Relaxed point defects in TiPd3 (Pm-3m)

Each is one defect in a periodic cell, named by the atoms that it adds and removes. Nearby atoms may have rearranged, and its site needn't be the most stable one. Unless it was free, the lattice is the bulk crystal's, which may come from another functional.

One Ti vacancy (Pd36Ti11), relaxed in r2SCAN:
47
Lattice="3.8929 7.7858 3.8929 3.8929 3.8929 -7.7858 -7.7858 3.8929 3.8929" pbc="T T T"
Pd 1.932 3.893 -5.825
Pd 3.892 5.852 -5.826
Pd 1.946 1.946 -3.893
Ti 0.002 3.893 -3.895
Pd -1.932 5.825 -3.893
Pd 1.941 5.845 -3.89
Ti -0.03 7.785 -3.893
Ti 3.926 7.786 -3.926
Pd 5.826 9.72 -3.892
Pd 0 1.961 -1.961
Pd 1.953 3.895 -1.951
Pd 1.951 11.677 -1.953
Pd -1.946 3.893 -1.946
Pd -3.893 5.825 -1.932
Pd 0.002 5.836 -1.941
Pd 3.893 5.839 -1.946
Pd -1.934 7.786 -1.934
Pd 1.946 7.786 -1.946
Pd 0.003 9.736 -1.943
Pd 3.89 9.727 -1.941
Pd -1.961 1.961 0
Ti -3.895 3.893 0.002
Ti -0.005 3.858 -0.005
Pd -1.941 5.836 0.002
Pd 1.943 5.836 -0.003
Ti -3.893 7.785 -0.03
Ti 0 7.786 0
Ti 3.893 7.786 0.03
Pd -1.943 9.736 0.003
Pd 1.941 9.736 -0.002
Ti 0.005 11.714 0.005
Pd -3.893 1.946 1.946
Pd -5.825 3.893 1.932
Pd 1.946 3.893 1.946
Pd -3.89 5.845 1.941
Pd -0.003 5.836 1.943
Pd -1.946 7.786 1.946
Pd 1.934 7.786 1.934
Pd -0.002 9.736 1.941
Pd -1.951 3.895 1.953
Pd -1.953 11.677 1.951
Pd -1.946 5.839 3.893
Pd -5.826 5.852 3.892
Ti -3.926 7.786 3.926
Ti 0.03 7.786 3.893
Pd -1.941 9.727 3.89
Pd -3.892 9.72 5.826
